Relaxed structures from a DFT study of In(acac)3 adsorbed on fluorinated bixbyite In2O3(111), with 10.1 F per nm²

They can include metastable forms and reference structures, such as a clean host or a free molecule. Learned potentials proposed many of the starting structures, and made any amorphous part.

A slab (C15F18H21In49O69), relaxed in r2SCAN+rVV10 with the first 40 atoms held:
172
Lattice="14.3236 0 0 -7.1618 12.4046 0 0 0 33" pbc="T T F"
O -0.072 6.263 5
O 1.769 9.211 5
O -1.705 9.331 5
O 3.417 6.011 5.369
O -3.668 6.436 5.37
O 0.243 12.359 5.369
O 10.505 0.03 5.508
O 8.788 2.981 5.468
O 1.933 3.287 5.507
O 5.347 3.3 5.468
O 7.343 6.12 5.468
O 9.039 9.083 5.508
In -0.003 8.268 5.784
In 6.966 1.944 5.857
In 9.152 5.06 5.857
In 5.36 5.396 5.857
In -1.804 5.543 5.966
In 3.259 8.071 5.965
In -1.462 11.191 5.966
In 10.611 2.016 6.104
In 3.6 2.203 6.105
In 1.517 5.307 6.093
In 7.268 8.181 6.105
In -3.327 8.433 6.094
In 1.802 11.065 6.093
In 0.326 2.225 6.333
In -5.4 11.005 6.333
In 5.066 11.575 6.333
O 1.904 0.682 6.372
O 12.775 1.308 6.37
O 6.798 10.41 6.373
O 5.116 0.781 6.595
O 11.085 4.04 6.595
O 5.277 7.579 6.595
O -0.346 4.232 6.854
O 3.665 9.989 6.854
O -3.326 10.585 6.854
O 1.596 7.308 7.069
O -1.633 7.364 7.07
O 0.03 10.133 7.069
O 7.257 2.197 7.936
O 5.441 5.041 7.943
O 8.811 5.134 7.936
O 10.54 1.824 8.214
O 3.438 2.391 8.216
O 7.474 8.175 8.239
O 1.928 4.902 8.39
O -3.934 8.284 8.352
O 1.975 11.606 8.355
O 0.301 1.999 8.492
O -5.621 11.14 8.478
O 5.304 11.681 8.463
In 2.044 0.847 8.822
In 5.344 1.309 8.756
In 12.57 1.355 8.765
In 10.507 4.041 8.801
In 5.612 7.089 8.786
In 6.855 10.195 8.808
In 7.171 4.053 8.994
In 0.021 4.179 8.987
In -3.592 10.301 8.954
In 3.552 10.323 8.968
In 8.744 1.158 9.124
In 1.78 6.97 9.114
In -2.089 7.37 9.126
In 0.25 10.439 9.13
In 3.808 4.28 9.186
In 8.951 6.938 9.162
O -1.933 3.402 9.539
O 5.18 9.055 9.507
O -1.621 9.464 9.549
O -3.258 12.344 9.465
O 6.827 0.06 9.605
O -0.288 6.327 9.591
O 1.823 9.026 9.726
O 10.781 5.928 9.836
O 3.822 6.475 9.755
O 7.103 5.922 9.924
O 5.49 3.086 9.957
O 8.948 3.255 10.046
O 1.739 0.869 10.928
O 12.712 0.925 10.867
O 7.156 10.482 10.945
O 3.699 10.764 11.042
O 0.172 4.015 11.136
O -3.864 10.23 11.102
O 9.046 0.788 11.165
O 8.855 7.526 11.249
O 3.378 4.154 11.287
F 1.719 6.342 11.281
O 0.12 10.487 11.512
O -2.002 7.495 11.56
F 5.888 7.469 11.578
In 7.05 0.131 11.745
In -1.617 2.935 11.665
In -1.815 9.527 11.708
In -3.703 12.32 11.665
In 0.059 0.055 11.821
In -0.356 6.164 11.762
In 5.319 9.514 11.753
O 5.162 1.019 11.948
F 7.099 3.669 11.907
In 3.777 6.381 11.931
In 1.991 9.544 11.914
In 7.405 5.962 11.973
In 10.869 0.179 12.05
In 8.723 9.44 12.105
In 5.001 3.077 12.164
F -2.154 4.934 12.233
In -3.748 6.529 12.157
In 9.063 2.901 12.257
In 1.705 3.757 12.525
F 0.434 8.084 12.541
O 3.613 8.386 12.457
O 11.009 2.199 12.637
F 5.428 5.284 12.629
O 9.216 5.041 12.67
F -0.016 1.999 12.929
F -2.216 11.04 13.035
F -5.466 11.499 12.989
F 5.519 11.652 12.962
F 7.725 1.359 13.211
F 2.945 2.265 13.181
F -4.072 8.549 13.24
F 6.929 9.283 13.216
F 2.399 11.246 13.239
F 0.276 5.103 13.47
F 2.864 5.297 13.539
F 7.558 6.687 13.875
H -1.112 7.635 14.064
O 5.752 3.171 14.169
O -3.364 6.172 14.394
O 8.595 3.292 14.518
H -2.391 8.647 14.75
H 4.308 0.94 14.996
In 8.923 5.409 14.988
C -1.715 7.812 14.956
H 9.514 0.694 15.19
C 5.812 2.425 15.19
C -2.544 6.619 15.295
C 8.3 2.393 15.416
H 3.726 2.467 15.632
H 8.26 9.882 15.572
C 4.556 1.762 15.675
H 4.533 5.447 15.764
H -1.039 8.076 15.765
C 9.431 1.537 15.888
C 7.016 2.123 15.861
H 10.364 2.094 15.871
O 9.058 7.294 16.063
O 7.173 5.161 16.174
C 8.043 7.966 16.438
O 10.135 4.492 16.526
C -2.399 6.046 16.55
C 6.395 6.109 16.523
C 8.269 9.444 16.575
H 4.665 1.361 16.681
H 6.935 1.427 16.686
C 4.966 5.701 16.737
C 6.768 7.446 16.69
H 9.245 1.123 16.879
H 5.997 8.144 16.985
H -5.069 9.629 17.004
C 11.152 4.999 17.081
H -1.624 6.454 17.182
H 4.368 6.485 17.198
H 7.498 9.934 17.167
H 4.935 4.797 17.348
H 11.58 3.338 18.33
C 11.516 4.423 18.418
H -1.871 4.817 18.806
H 10.71 4.638 19.123

A slab (C15F18H21In49O69), relaxed in r2SCAN+rVV10 with the first 40 atoms held:
172
Lattice="14.3236 0 0 -7.1618 12.4046 0 0 0 33" pbc="T T F"
O -0.072 6.263 5
O 1.769 9.211 5
O -1.705 9.331 5
O 3.417 6.011 5.369
O -3.668 6.436 5.37
O 0.243 12.359 5.369
O 10.505 0.03 5.508
O 8.788 2.981 5.468
O 1.933 3.287 5.507
O 5.347 3.3 5.468
O 7.343 6.12 5.468
O 9.039 9.083 5.508
In -0.003 8.268 5.784
In 6.966 1.944 5.857
In 9.152 5.06 5.857
In 5.36 5.396 5.857
In -1.804 5.543 5.966
In 3.259 8.071 5.965
In -1.462 11.191 5.966
In 10.611 2.016 6.104
In 3.6 2.203 6.105
In 1.517 5.307 6.093
In 7.268 8.181 6.105
In -3.327 8.433 6.094
In 1.802 11.065 6.093
In 0.326 2.225 6.333
In -5.4 11.005 6.333
In 5.066 11.575 6.333
O 1.904 0.682 6.372
O 12.775 1.308 6.37
O 6.798 10.41 6.373
O 5.116 0.781 6.595
O 11.085 4.04 6.595
O 5.277 7.579 6.595
O -0.346 4.232 6.854
O 3.665 9.989 6.854
O -3.326 10.585 6.854
O 1.596 7.308 7.069
O -1.633 7.364 7.07
O 0.03 10.133 7.069
O 7.216 2.222 7.934
O 5.426 5.043 7.949
O 8.795 5.142 7.923
O 10.548 1.826 8.217
O 3.446 2.388 8.23
O 7.462 8.176 8.227
O -3.915 8.278 8.327
O 1.966 11.611 8.339
O 1.936 4.9 8.407
O 0.307 2.008 8.49
O -5.623 11.123 8.465
O 5.303 11.682 8.465
In 2.048 0.824 8.805
In 5.345 1.298 8.775
In 12.584 1.351 8.774
In 10.517 4.03 8.756
In 5.625 7.091 8.784
In 6.852 10.188 8.823
In 7.139 4.094 8.976
In 0.038 4.17 9.014
In -3.622 10.288 8.99
In 3.537 10.332 8.967
In 8.719 1.156 9.075
In 8.951 6.944 9.1
In 1.777 6.983 9.113
In -2.045 7.391 9.119
In 0.218 10.463 9.143
In 3.783 4.275 9.226
O 5.149 9.05 9.491
O -3.246 12.336 9.486
O 6.86 0.09 9.633
O -1.923 3.409 9.558
O -0.254 6.302 9.588
O -1.638 9.485 9.571
O 3.833 6.46 9.739
O 1.796 9.044 9.728
O 10.818 5.901 9.756
O 5.465 3.116 9.983
O 8.905 3.258 9.955
O 7.1 5.927 9.979
O 1.696 0.749 10.861
O 12.718 0.932 10.871
O 7.148 10.418 10.942
O 3.671 10.805 11.037
O 9.067 0.849 11.139
O 8.943 7.58 11.109
O -3.909 10.216 11.15
O 0.218 4.024 11.214
F 1.76 6.484 11.301
O 3.344 4.204 11.425
O -1.956 7.455 11.457
O 0.078 10.512 11.544
F 5.94 7.545 11.597
In -1.582 2.949 11.668
In 5.298 9.567 11.736
In -3.702 12.331 11.699
In 7.164 0.168 11.827
In -0.294 6.183 11.782
In -1.888 9.506 11.757
In -7.104 12.373 11.802
O 5.275 0.999 11.933
In 3.852 6.45 11.869
In 10.589 6.459 11.918
In 1.939 9.539 11.917
In 10.877 0.219 12.041
In 9.103 2.94 12.06
In 4.985 3.046 12.119
F 7.059 3.645 12.102
In 7.482 6.061 12.058
In 8.723 9.298 12.289
F -2.112 4.967 12.394
O 3.609 8.436 12.42
O 9.261 5 12.492
O 11.015 2.252 12.617
F 0.361 8.127 12.617
In 1.702 3.623 12.717
F 5.508 5.405 12.694
F 2.986 1.903 12.839
F 0.032 1.944 12.897
F -5.483 11.43 13.011
F 5.472 11.748 12.996
F -3.768 8.386 13.147
F -2.282 11.05 13.069
F 2.289 11.317 13.186
F 7.909 1.539 13.301
F 6.829 9.524 13.267
F 0.404 5.234 13.498
F 8.088 7.367 13.537
F 3.022 5.54 13.599
H 5.249 0.71 14.167
O 4.919 3.341 14.303
H 5.199 9.552 14.806
O 2.102 3.462 14.872
H 3.576 10.324 14.868
H -0.493 3.614 14.992
C 5.712 2.597 15.058
C 5.374 1.154 15.154
H -0.242 1.878 15.162
C 4.25 9.607 15.335
In 4.022 5.162 15.428
H 8.764 5.65 15.442
O 4.44 7.267 15.38
C 3.631 8.246 15.441
H 4.399 1.079 15.65
C -0.088 2.843 15.648
O 6.176 5.4 15.616
H -0.341 6.321 15.599
H 1.663 9.045 15.605
H 6.117 0.598 15.72
C 6.786 3.126 15.733
C 2.251 8.138 15.666
C 7.041 4.512 15.841
C 1.375 3.086 15.86
C 1.608 6.971 16.075
H 7.482 2.437 16.19
C 8.396 5.004 16.245
H -0.303 7.98 16.241
O 2.18 5.849 16.295
C 0.129 6.985 16.329
H 4.46 9.961 16.349
H 9.1 4.193 16.419
H -0.626 2.848 16.593
C 1.884 2.866 17.145
O 4.074 3.826 17.068
H 8.31 5.629 17.135
H -0.075 6.577 17.321
C 3.144 3.183 17.657
H 1.188 2.434 17.851
H 4.429 2.224 19.047
C 3.48 2.765 19.059
H 2.71 2.145 19.512
H 3.634 3.66 19.667

The free adsorbate (C15H21InO6), relaxed in r2SCAN+rVV10:
43
C15H21InO6
In 0.128 0.065 0.019
C -3.451 0.118 2.626
C -2.381 0.638 1.707
O -1.464 -0.198 1.429
C -2.464 1.959 1.247
C -1.542 2.615 0.42
C -1.786 4.052 0.055
O -0.481 2.113 -0.069
H -3.905 -0.767 2.178
H -4.22 0.856 2.839
H -2.986 -0.204 3.56
H -3.315 2.536 1.579
H -1.864 4.13 -1.032
H -2.684 4.458 0.514
H -0.92 4.646 0.353
C 3.515 0.725 2.789
C 2.775 0.611 1.486
O 1.531 0.375 1.599
C 3.484 0.768 0.287
C 2.957 0.698 -1.009
C 3.874 0.91 -2.181
O 1.745 0.468 -1.317
H 3.397 -0.208 3.344
H 4.572 0.94 2.657
H 3.053 1.511 3.391
H 4.542 0.969 0.371
H 4.902 1.1 -1.883
H 3.835 0.03 -2.825
H 3.503 1.75 -2.771
C 0.285 -4.353 -0.175
C -0.102 -2.949 -0.55
O 0.513 -2.039 0.09
C -1.071 -2.754 -1.543
C -1.533 -1.523 -2.029
C -2.554 -1.513 -3.132
O -1.167 -0.373 -1.631
H 0.072 -4.504 0.885
H -0.237 -5.105 -0.762
H 1.362 -4.47 -0.302
H -1.492 -3.642 -1.991
H -3.438 -0.97 -2.793
H -2.84 -2.512 -3.452
H -2.149 -0.959 -3.981
